Relaxed structures from a DFT study of AlH(N(CH3)3) adsorbed on Ni(111)

They can include metastable forms and reference structures, such as a clean host or a free molecule. Learned potentials proposed many of the starting structures, and made any amorphous part.

A slab (AlC3H10NNi64, net moment 38.2 μB), relaxed in rev-vdW-DF2 with the first 32 atoms held:
79
Lattice="9.8909 0 0 -4.9455 8.5658 0 0 0 25" pbc="T T F"
Ni 0 0 6
Ni 2.473 0 6
Ni 4.946 0 6
Ni 7.418 0 6
Ni -1.236 2.141 6
Ni 1.236 2.141 6
Ni 3.709 2.141 6
Ni 6.182 2.141 6
Ni -2.473 4.283 6
Ni 0 4.283 6
Ni 2.473 4.283 6
Ni 4.946 4.283 6
Ni -3.709 6.424 6
Ni -1.236 6.424 6
Ni 1.236 6.424 6
Ni 3.709 6.424 6
Ni 0 1.428 8.019
Ni 2.473 1.428 8.019
Ni 4.946 1.428 8.019
Ni 7.418 1.428 8.019
Ni -1.236 3.569 8.019
Ni 1.236 3.569 8.019
Ni 3.709 3.569 8.019
Ni 6.182 3.569 8.019
Ni -2.473 5.71 8.019
Ni 0 5.71 8.019
Ni 2.473 5.71 8.019
Ni 4.946 5.71 8.019
Ni -3.709 7.852 8.019
Ni -1.236 7.852 8.019
Ni 1.236 7.852 8.019
Ni 3.709 7.852 8.019
Ni 1.248 0.719 10.015
Ni 3.718 0.71 10.037
Ni 6.193 0.71 10.046
Ni 8.652 0.705 10.038
Ni 2.475 2.85 10.043
Ni 4.95 2.848 10.039
Ni 0.017 2.851 10.016
Ni 7.413 2.851 10.018
Ni -1.231 4.989 10.036
Ni 1.243 4.997 10.037
Ni 3.71 4.995 10.04
Ni 6.186 4.992 10.036
Ni -2.47 7.136 10.035
Ni 0.008 7.136 10.038
Ni 2.48 7.141 10.048
Ni 4.946 7.126 10.018
Ni 3.707 2.139 12.042
Ni -1.233 2.232 11.989
Ni 6.181 2.158 12.04
Ni -2.476 4.292 12.04
Ni 0.013 4.288 12.039
Ni 2.476 4.272 12.042
Ni 4.946 4.276 12.041
Ni -3.694 6.405 12.04
Ni -1.235 6.416 12.037
Ni 1.229 6.394 12.04
Ni 3.731 6.405 12.043
Ni -4.855 8.51 11.986
Ni -2.454 8.561 12.038
Ni -0.023 8.563 12.04
Ni 1.227 2.129 12.058
Ni 2.409 8.522 12.123
Al 8.776 0.77 13.698
H 2.206 8.403 13.668
H 1.268 1.105 15.429
H 0.384 2.649 15.434
N 9.058 0.927 15.677
H 7.862 2.672 15.783
H 5.012 7.577 15.772
C 0.446 1.658 15.903
H 6.985 1.142 16.066
H 3.249 7.594 16.06
C 7.92 1.684 16.261
C 4.191 8.125 16.255
H 0.626 1.758 16.986
H 8.066 1.801 17.348
H 4.368 8.187 17.342

A slab (AlC3H10NNi64, net moment 38.2 μB), relaxed in rev-vdW-DF2 with the first 32 atoms held:
79
Lattice="9.8909 0 0 -4.9455 8.5658 0 0 0 25" pbc="T T F"
Ni 0 0 6
Ni 2.473 0 6
Ni 4.946 0 6
Ni 7.418 0 6
Ni -1.236 2.141 6
Ni 1.236 2.141 6
Ni 3.709 2.141 6
Ni 6.182 2.141 6
Ni -2.473 4.283 6
Ni 0 4.283 6
Ni 2.473 4.283 6
Ni 4.946 4.283 6
Ni -3.709 6.424 6
Ni -1.236 6.424 6
Ni 1.236 6.424 6
Ni 3.709 6.424 6
Ni 0 1.428 8.019
Ni 2.473 1.428 8.019
Ni 4.946 1.428 8.019
Ni 7.418 1.428 8.019
Ni -1.236 3.569 8.019
Ni 1.236 3.569 8.019
Ni 3.709 3.569 8.019
Ni 6.182 3.569 8.019
Ni -2.473 5.71 8.019
Ni 0 5.71 8.019
Ni 2.473 5.71 8.019
Ni 4.946 5.71 8.019
Ni -3.709 7.852 8.019
Ni -1.236 7.852 8.019
Ni 1.236 7.852 8.019
Ni 3.709 7.852 8.019
Ni 1.248 0.721 10.015
Ni 3.716 0.713 10.036
Ni 6.186 0.719 10.023
Ni 8.659 0.721 10.038
Ni 0.001 2.848 10.046
Ni 7.426 2.849 10.045
Ni 2.475 2.856 10.039
Ni 4.954 2.854 10.04
Ni -1.231 4.992 10.038
Ni 1.24 4.992 10.037
Ni 3.714 4.998 10.044
Ni 6.19 4.99 10.036
Ni -2.47 7.138 10.035
Ni 0.009 7.137 10.036
Ni 2.484 7.129 10.021
Ni 4.946 7.124 10.012
Ni 1.262 2.131 12.041
Ni 3.714 2.144 12.041
Ni 6.167 2.136 12.04
Ni -2.482 4.306 12.04
Ni 0.023 4.305 12.04
Ni 2.483 4.285 12.042
Ni 4.946 4.286 12.042
Ni -3.695 6.412 12.037
Ni -1.23 6.428 12.037
Ni 1.239 6.412 12.039
Ni -4.853 8.515 11.975
Ni 2.401 8.519 12.008
Ni -2.45 8.563 12.04
Ni -0.009 8.564 12.04
Ni -1.231 2.222 12.117
Ni 3.717 6.438 12.059
Al 8.692 0.597 13.703
H -1.24 2.475 13.656
H 5.047 7.05 15.312
H 1.199 0.652 15.415
H 3.296 6.917 15.607
N 9.01 0.33 15.668
H 0.26 2.114 15.82
C 4.214 7.435 15.916
C 0.376 1.042 16.029
H 6.941 0.357 16.12
H 7.755 1.946 16.216
C 7.859 0.874 16.432
H 4.407 7.262 16.988
H 0.595 0.887 17.099
H 8.021 0.726 17.513

A slab (AlC3H10NNi64, net moment 38.2 μB), relaxed in rev-vdW-DF2 with the first 32 atoms held:
79
Lattice="9.8909 0 0 -4.9455 8.5658 0 0 0 25" pbc="T T F"
Ni 0 0 6
Ni 2.473 0 6
Ni 4.946 0 6
Ni 7.418 0 6
Ni -1.236 2.141 6
Ni 1.236 2.141 6
Ni 3.709 2.141 6
Ni 6.182 2.141 6
Ni -2.473 4.283 6
Ni 0 4.283 6
Ni 2.473 4.283 6
Ni 4.946 4.283 6
Ni -3.709 6.424 6
Ni -1.236 6.424 6
Ni 1.236 6.424 6
Ni 3.709 6.424 6
Ni 0 1.428 8.019
Ni 2.473 1.428 8.019
Ni 4.946 1.428 8.019
Ni 7.418 1.428 8.019
Ni -1.236 3.569 8.019
Ni 1.236 3.569 8.019
Ni 3.709 3.569 8.019
Ni 6.182 3.569 8.019
Ni -2.473 5.71 8.019
Ni 0 5.71 8.019
Ni 2.473 5.71 8.019
Ni 4.946 5.71 8.019
Ni -3.709 7.852 8.019
Ni -1.236 7.852 8.019
Ni 1.236 7.852 8.019
Ni 3.709 7.852 8.019
Ni 1.24 0.709 10.036
Ni 3.715 0.706 10.036
Ni 6.188 0.714 10.037
Ni 8.656 0.712 10.04
Ni 0 2.842 10.016
Ni 2.475 2.853 10.035
Ni 4.953 2.853 10.038
Ni 7.426 2.858 10.047
Ni -1.24 4.989 10.038
Ni 1.249 5.003 10.013
Ni 3.719 4.993 10.037
Ni 6.192 4.993 10.046
Ni -2.477 7.133 10.021
Ni 0.015 7.134 10.018
Ni 2.474 7.133 10.044
Ni 4.95 7.131 10.039
Ni 2.47 0.009 12.04
Ni 4.958 0.005 12.039
Ni -1.214 2.123 12.041
Ni 1.251 2.123 12.04
Ni 3.71 2.134 12.037
Ni 6.175 2.112 12.04
Ni 0.091 4.228 11.979
Ni 2.491 4.278 12.038
Ni 4.922 4.28 12.04
Ni -3.711 6.44 12.041
Ni 3.707 6.422 12.042
Ni -1.232 6.514 11.998
Ni 2.476 8.555 12.042
Ni 4.946 8.56 12.041
Ni 7.354 4.239 12.121
Ni 1.228 6.411 12.059
H 7.148 4.116 13.665
Al -1.113 5.041 13.699
H 1.338 5.221 15.345
H 0.141 3.11 15.544
H 0.469 6.762 15.539
N -0.75 5.028 15.673
H -1.605 3.102 15.915
C 0.543 5.73 15.908
H -1.929 6.757 16.002
C -0.653 3.611 16.116
H -2.801 5.207 16.174
C -1.856 5.727 16.378
H 0.774 5.726 16.986
H -0.425 3.573 17.194
H -1.661 5.739 17.463

A slab (AlC3H10NNi64, net moment 37.8 μB), relaxed in rev-vdW-DF2 with the first 32 atoms held:
79
Lattice="9.8909 0 0 -4.9455 8.5658 0 0 0 25" pbc="T T F"
Ni 0 0 6
Ni 2.473 0 6
Ni 4.946 0 6
Ni 7.418 0 6
Ni -1.236 2.141 6
Ni 1.236 2.141 6
Ni 3.709 2.141 6
Ni 6.182 2.141 6
Ni -2.473 4.283 6
Ni 0 4.283 6
Ni 2.473 4.283 6
Ni 4.946 4.283 6
Ni -3.709 6.424 6
Ni -1.236 6.424 6
Ni 1.236 6.424 6
Ni 3.709 6.424 6
Ni 0 1.428 8.019
Ni 2.473 1.428 8.019
Ni 4.946 1.428 8.019
Ni 7.418 1.428 8.019
Ni -1.236 3.569 8.019
Ni 1.236 3.569 8.019
Ni 3.709 3.569 8.019
Ni 6.182 3.569 8.019
Ni -2.473 5.71 8.019
Ni 0 5.71 8.019
Ni 2.473 5.71 8.019
Ni 4.946 5.71 8.019
Ni -3.709 7.852 8.019
Ni -1.236 7.852 8.019
Ni 1.236 7.852 8.019
Ni 3.709 7.852 8.019
Ni 1.244 0.714 10.017
Ni 3.717 0.718 10.027
Ni 6.187 0.712 10.038
Ni 8.654 0.721 10.023
Ni -0.007 2.847 10.037
Ni 7.427 2.85 10.048
Ni 2.487 2.851 10.025
Ni -1.23 4.992 10.036
Ni 1.242 4.99 10.037
Ni 3.715 4.992 10.036
Ni 6.188 4.993 10.044
Ni -2.47 7.132 10.029
Ni 0.005 7.136 10.035
Ni 2.483 7.144 10.044
Ni 4.956 7.123 10.015
Ni 4.952 2.847 10.052
Ni 1.25 2.216 12.014
Ni -2.465 4.293 12.041
Ni 0.001 4.292 12.04
Ni 2.488 4.293 12.04
Ni 4.952 4.282 12.042
Ni -1.223 6.412 12.04
Ni 1.243 6.419 12.037
Ni 3.713 6.409 12.038
Ni -2.41 8.53 12.025
Ni 4.901 8.513 11.976
Ni 0.006 8.554 12.035
Ni -1.209 2.135 12.105
Ni 3.713 2.138 12.058
Ni 6.178 2.148 12.07
Ni -3.704 6.424 12.056
Ni 2.467 8.548 12.071
H 7.409 1.427 12.986
Al 1.197 0.716 13.703
H 8.645 0.18 15.294
H 5.317 6.942 15.317
N 0.827 0.416 15.673
H -0.743 1.846 15.674
H -2.869 7.265 15.725
C 9.301 0.789 15.932
C -3.908 7.537 15.958
H 1.593 2.31 16.232
H 2.785 0.979 16.252
C 1.747 1.252 16.484
H 9.062 0.621 16.996
H -4.123 7.334 17.021
H 1.552 1.093 17.558

A slab (AlC3H10NNi64, net moment 37.6 μB), relaxed in rev-vdW-DF2 with the first 32 atoms held:
79
Lattice="9.8909 0 0 -4.9455 8.5658 0 0 0 25" pbc="T T F"
Ni 0 0 6
Ni 2.473 0 6
Ni 4.946 0 6
Ni 7.418 0 6
Ni -1.236 2.141 6
Ni 1.236 2.141 6
Ni 3.709 2.141 6
Ni 6.182 2.141 6
Ni -2.473 4.283 6
Ni 0 4.283 6
Ni 2.473 4.283 6
Ni 4.946 4.283 6
Ni -3.709 6.424 6
Ni -1.236 6.424 6
Ni 1.236 6.424 6
Ni 3.709 6.424 6
Ni 0 1.428 8.019
Ni 2.473 1.428 8.019
Ni 4.946 1.428 8.019
Ni 7.418 1.428 8.019
Ni -1.236 3.569 8.019
Ni 1.236 3.569 8.019
Ni 3.709 3.569 8.019
Ni 6.182 3.569 8.019
Ni -2.473 5.71 8.019
Ni 0 5.71 8.019
Ni 2.473 5.71 8.019
Ni 4.946 5.71 8.019
Ni -3.709 7.852 8.019
Ni -1.236 7.852 8.019
Ni 1.236 7.852 8.019
Ni 3.709 7.852 8.019
Ni 1.24 0.712 10.035
Ni 3.718 0.711 10.036
Ni 6.194 0.708 10.033
Ni 8.656 0.7 10.019
Ni 7.426 2.85 10.016
Ni 0.011 2.867 10.033
Ni 2.48 2.851 10.036
Ni 4.952 2.857 10.033
Ni -1.22 4.994 10.023
Ni 1.239 4.992 10.049
Ni 3.715 4.992 10.043
Ni 6.174 4.996 10.015
Ni -2.461 7.128 10.043
Ni 0.008 7.136 10.039
Ni 4.95 7.135 10.034
Ni 2.472 7.135 10.052
Ni 4.949 0.002 12.036
Ni -1.159 2.088 11.997
Ni 1.26 2.135 12.038
Ni 3.708 2.138 12.041
Ni 6.141 2.11 12.04
Ni -2.482 4.348 11.977
Ni 2.491 4.27 12.04
Ni -3.71 6.43 12.034
Ni 3.718 6.418 12.041
Ni -4.929 8.547 12.039
Ni -2.465 8.563 12.037
Ni -0.008 4.261 12.107
Ni 4.955 4.281 12.057
Ni -1.234 6.437 12.07
Ni 1.257 6.426 12.073
Ni 2.484 8.564 12.057
H 0.022 5.715 12.989
Al 7.496 2.888 13.703
H -0.309 4.299 15.274
H -2.475 5.392 15.279
H -0.174 2.57 15.682
N 7.735 3.332 15.667
H 5.947 4.479 15.707
C -0.7 3.503 15.924
C 7.014 4.607 15.935
H 7.711 1.299 16.26
H 6.116 2.103 16.265
C 7.182 2.232 16.496
H -0.54 3.765 16.984
H -2.747 4.89 16.993
H 7.305 2.468 17.566
